Relaxed structures: Pnma LaAsTe(001) on Fm-3m NaCl(110)

4 cells of LaAsTe(001) on 6 of NaCl(110), with [100] along [1-10]; the film is strained by −0.5% and −0.6% in the plane and +0.5% along its normal. The learned potential PET-MAD placed the film on the substrate, for up to three pairs of terminations. DFT then relaxed up to 6 Å on each side of the interface, with the rest of the substrate held and the rest of the film rigid, and the same atoms of each slab alone.

The interface (40 As, 60 Cl, 40 La, 60 Na and 40 Te atoms), relaxed in r2SCAN+rVV10:
240
Lattice="7.8509 0 0 0 16.6543 0 0 0 60.48" pbc="T T F"
Cl 1.968 0 7.843
Cl 5.893 0 7.843
Cl 1.968 5.551 7.843
Cl 5.893 5.551 7.843
Cl 1.968 11.103 7.843
Cl 5.893 11.103 7.843
Na 1.958 2.779 8.043
Na 5.884 2.779 8.043
Na 1.958 8.33 8.043
Na 5.884 8.33 8.043
Na 1.958 13.882 8.043
Na 5.884 13.882 8.043
Na 0.006 0.002 9.761
Na 3.932 0.002 9.761
Na 0.006 5.554 9.761
Na 3.932 5.554 9.761
Na 0.006 11.105 9.761
Na 3.932 11.105 9.761
Cl 3.924 2.776 9.856
Cl 7.85 2.776 9.856
Cl 3.924 8.328 9.856
Cl 7.85 8.328 9.856
Cl 3.924 13.879 9.856
Cl 7.85 13.879 9.856
Cl 1.964 0 11.782
Cl 5.889 0 11.782
Na 1.959 2.776 11.83
Na 5.885 2.776 11.83
Cl 1.964 5.551 11.782
Cl 5.889 5.551 11.782
Na 1.959 8.328 11.83
Na 5.885 8.328 11.83
Cl 1.964 11.103 11.782
Cl 5.889 11.103 11.782
Na 1.959 13.879 11.83
Na 5.885 13.879 11.83
Na 0 0 13.764
Na 3.926 0 13.764
Cl 0 2.776 13.764
Cl 3.926 2.776 13.764
Na 0 5.551 13.764
Na 3.926 5.551 13.764
Cl 0 8.327 13.764
Cl 3.926 8.327 13.764
Na 0 11.103 13.764
Na 3.926 11.103 13.764
Cl 0 13.879 13.764
Cl 3.926 13.879 13.764
Cl 1.963 0 15.727
Cl 5.888 0 15.727
Na 1.963 2.776 15.727
Na 5.888 2.776 15.727
Cl 1.963 5.551 15.727
Cl 5.888 5.551 15.727
Na 1.963 8.327 15.727
Na 5.888 8.327 15.727
Cl 1.963 11.103 15.727
Cl 5.888 11.103 15.727
Na 1.963 13.879 15.727
Na 5.888 13.879 15.727
Na 0 0 17.69
Na 3.926 0 17.69
Cl 0 2.776 17.69
Cl 3.926 2.776 17.69
Na 0 5.551 17.69
Na 3.926 5.551 17.69
Cl 0 8.327 17.69
Cl 3.926 8.327 17.69
Na 0 11.103 17.69
Na 3.926 11.103 17.69
Cl 0 13.879 17.69
Cl 3.926 13.879 17.69
Cl 1.963 0 19.652
Cl 5.888 0 19.652
Na 1.963 2.776 19.652
Na 5.888 2.776 19.652
Cl 1.963 5.551 19.652
Cl 5.888 5.551 19.652
Na 1.963 8.327 19.652
Na 5.888 8.327 19.652
Cl 1.963 11.103 19.652
Cl 5.888 11.103 19.652
Na 1.963 13.879 19.652
Na 5.888 13.879 19.652
Na 0.031 0.008 21.592
Na 3.904 0.008 21.604
Cl 7.833 2.788 21.565
Na 0.013 5.544 21.647
Na 3.899 5.546 21.627
Cl 0.027 8.329 21.573
Na 0.061 11.096 21.645
Na 3.91 11.104 21.626
Cl 7.85 13.86 21.561
Cl 3.911 2.787 21.681
Cl 3.884 8.329 21.716
Cl 3.901 13.868 21.674
Cl 5.931 0.02 23.492
Na 5.949 8.331 23.473
Cl 5.928 11.121 23.532
Cl 1.947 0.002 23.594
Na 1.829 2.756 23.592
Na 5.929 2.777 23.609
Cl 5.881 5.57 23.625
Na 1.826 13.894 23.587
Na 5.935 13.935 23.56
Cl 1.948 5.538 23.657
Na 1.846 8.278 23.728
Cl 2.065 11.055 23.817
Na 4.088 0.003 25.32
Na 3.979 5.27 25.374
Cl 7.663 8.405 25.402
Na 4.196 11.54 25.403
Cl 7.79 13.895 25.435
Cl 7.813 2.789 25.453
Cl 3.61 14.082 25.642
Na 7.751 0.026 25.667
Cl 3.598 2.597 25.723
Na 7.735 11.132 25.775
Na 7.668 5.637 25.996
Cl 3.054 7.723 26.504
Te 5.737 11.975 28.171
Te 5.768 16.387 28.166
Te 5.857 4.019 28.363
La 3.551 1.895 28.609
Te 6.017 7.971 28.593
La 3.539 14.201 28.576
La 3.505 9.868 28.727
La 3.519 6.019 28.864
As 0.562 1.759 29.478
As 0.417 5.952 29.529
As 0.471 10.043 29.515
As 0.576 14.246 29.467
As 1.855 3.813 30.421
As 1.892 12.176 30.385
As 1.913 16.331 30.388
As 1.786 8.012 30.508
La 6.911 12.164 31.544
La 6.91 16.335 31.534
La 6.891 3.842 31.578
Te 4.465 1.751 31.675
La 6.857 8.011 31.682
Te 4.444 10.108 31.712
Te 4.48 14.25 31.655
Te 4.472 5.916 31.804
La 2.925 3.836 33.618
La 2.925 8 33.618
La 2.925 12.164 33.618
La 2.925 16.327 33.618
Te 0.446 1.756 33.654
Te 0.446 5.92 33.654
Te 0.446 10.083 33.654
Te 0.446 14.247 33.654
As 5.778 3.906 34.815
As 5.778 8.069 34.815
As 5.778 12.233 34.815
As 5.778 16.396 34.815
As 4.438 1.708 35.638
As 4.438 5.871 35.638
As 4.438 10.035 35.638
As 4.438 14.198 35.638
La 7.283 1.772 36.842
Te 1.909 3.85 36.803
La 7.283 5.935 36.842
Te 1.909 8.014 36.803
La 7.283 10.099 36.842
Te 1.909 12.177 36.803
La 7.283 14.263 36.842
Te 1.909 16.341 36.803
La 3.358 1.771 38.82
La 3.358 5.935 38.82
La 3.358 10.098 38.82
La 3.358 14.262 38.82
Te 5.835 3.85 38.86
Te 5.835 8.014 38.86
Te 5.835 12.178 38.86
Te 5.835 16.341 38.86
As 0.512 1.711 40.025
As 0.512 5.874 40.025
As 0.512 10.038 40.025
As 0.512 14.201 40.025
As 1.851 3.9 40.847
As 1.851 8.064 40.847
As 1.851 12.227 40.847
As 1.851 16.391 40.847
Te 4.37 1.756 42.007
La 6.85 3.838 42.048
Te 4.37 5.919 42.007
La 6.85 8.002 42.048
Te 4.37 10.083 42.007
La 6.85 12.165 42.048
Te 4.37 14.246 42.007
La 6.85 16.329 42.048
La 2.925 3.836 44.03
La 2.925 8 44.03
La 2.925 12.164 44.03
La 2.925 16.327 44.03
Te 0.446 1.756 44.067
Te 0.446 5.92 44.067
Te 0.446 10.083 44.067
Te 0.446 14.247 44.067
As 5.778 3.906 45.227
As 5.778 8.069 45.227
As 5.778 12.233 45.227
As 5.778 16.396 45.227
As 4.438 1.708 46.05
As 4.438 5.871 46.05
As 4.438 10.035 46.05
As 4.438 14.198 46.05
Te 1.909 3.85 47.215
Te 1.909 8.014 47.215
Te 1.909 12.177 47.215
Te 1.909 16.341 47.215
La 7.283 1.772 47.254
La 7.283 5.935 47.254
La 7.283 10.099 47.254
La 7.283 14.263 47.254
Te 5.7 3.846 49.099
Te 5.7 8.009 49.099
Te 5.7 12.173 49.099
Te 5.7 16.337 49.099
La 3.296 1.765 49.338
La 3.296 5.928 49.338
La 3.296 10.092 49.338
La 3.296 14.255 49.338
As 0.514 1.764 50.486
As 0.514 5.927 50.486
As 0.514 10.091 50.486
As 0.514 14.254 50.486
As 1.788 3.852 51.401
As 1.788 8.016 51.401
As 1.788 12.18 51.401
As 1.788 16.343 51.401
La 6.601 3.842 52.057
La 6.601 8.006 52.057
La 6.601 12.17 52.057
La 6.601 16.333 52.057
Te 4.4 1.757 52.632
Te 4.4 5.92 52.632
Te 4.4 10.084 52.632
Te 4.4 14.248 52.632

The strained slab of Pnma LaAsTe(001) alone (40 As, 40 La and 40 Te atoms), relaxed in r2SCAN+rVV10:
120
Lattice="7.8509 0 0 0 16.6543 0 0 0 38.4" pbc="T T F"
Te 5.868 3.835 7.08
Te 5.869 7.999 7.08
Te 5.868 12.162 7.08
Te 5.868 16.326 7.08
La 3.611 1.753 7.547
La 3.611 5.917 7.547
La 3.611 10.08 7.547
La 3.611 14.244 7.547
As 0.553 1.753 8.253
As 0.553 5.916 8.253
As 0.553 10.08 8.253
As 0.553 14.243 8.253
As 1.886 3.834 9.201
As 1.886 7.998 9.201
As 1.886 12.162 9.201
As 1.886 16.325 9.201
La 6.914 3.835 10.332
La 6.914 7.999 10.332
La 6.914 12.163 10.331
La 6.914 16.326 10.331
Te 4.497 1.754 10.515
Te 4.497 5.918 10.515
Te 4.497 10.081 10.515
Te 4.497 14.245 10.515
Te 0.447 1.749 12.425
La 2.927 3.829 12.389
Te 0.447 5.913 12.425
La 2.927 7.993 12.389
Te 0.447 10.076 12.425
La 2.927 12.157 12.389
Te 0.447 14.24 12.425
La 2.927 16.32 12.389
As 5.779 3.899 13.586
As 5.779 8.062 13.586
As 5.779 12.226 13.586
As 5.779 16.39 13.586
As 4.44 1.701 14.409
As 4.44 5.864 14.409
As 4.44 10.028 14.409
As 4.44 14.192 14.409
La 7.284 1.765 15.613
Te 1.911 3.843 15.574
La 7.284 5.928 15.613
Te 1.911 8.007 15.574
La 7.284 10.092 15.613
Te 1.911 12.17 15.574
La 7.284 14.256 15.613
Te 1.911 16.334 15.574
La 3.36 1.764 17.591
Te 5.837 3.844 17.631
La 3.36 5.928 17.591
Te 5.837 8.007 17.631
La 3.36 10.091 17.591
Te 5.837 12.171 17.631
La 3.36 14.255 17.591
Te 5.837 16.334 17.631
As 0.513 1.704 18.796
As 0.513 5.867 18.796
As 0.513 10.031 18.796
As 0.513 14.195 18.796
As 1.852 3.893 19.618
As 1.852 8.057 19.618
As 1.852 12.22 19.618
As 1.852 16.384 19.618
Te 4.371 1.749 20.778
La 6.851 3.831 20.819
Te 4.371 5.912 20.778
La 6.851 7.995 20.819
Te 4.371 10.076 20.778
La 6.851 12.158 20.819
Te 4.371 14.24 20.778
La 6.851 16.322 20.819
Te 0.447 1.749 22.838
La 2.927 3.829 22.801
Te 0.447 5.913 22.838
La 2.927 7.993 22.801
Te 0.447 10.076 22.838
La 2.927 12.157 22.801
Te 0.447 14.24 22.838
La 2.927 16.32 22.801
As 5.779 3.899 23.998
As 5.779 8.062 23.998
As 5.779 12.226 23.998
As 5.779 16.39 23.998
As 4.44 1.701 24.821
As 4.44 5.864 24.821
As 4.44 10.028 24.821
As 4.44 14.192 24.821
La 7.284 1.765 26.025
Te 1.911 3.843 25.986
La 7.284 5.928 26.025
Te 1.911 8.007 25.986
La 7.284 10.092 26.025
Te 1.911 12.17 25.986
La 7.284 14.256 26.025
Te 1.911 16.334 25.986
Te 5.702 3.839 27.87
Te 5.702 8.002 27.87
Te 5.702 12.166 27.87
Te 5.702 16.33 27.87
La 3.298 1.758 28.109
La 3.298 5.921 28.109
La 3.298 10.085 28.109
La 3.298 14.248 28.109
As 0.515 1.757 29.257
As 0.515 5.92 29.257
As 0.515 10.084 29.257
As 0.515 14.248 29.257
As 1.79 3.845 30.172
As 1.79 8.009 30.172
As 1.79 12.173 30.172
As 1.79 16.336 30.172
La 6.603 3.836 30.828
La 6.603 7.999 30.828
La 6.603 12.163 30.828
La 6.603 16.326 30.828
Te 4.402 1.75 31.403
Te 4.402 5.913 31.403
Te 4.402 10.077 31.403
Te 4.402 14.241 31.403
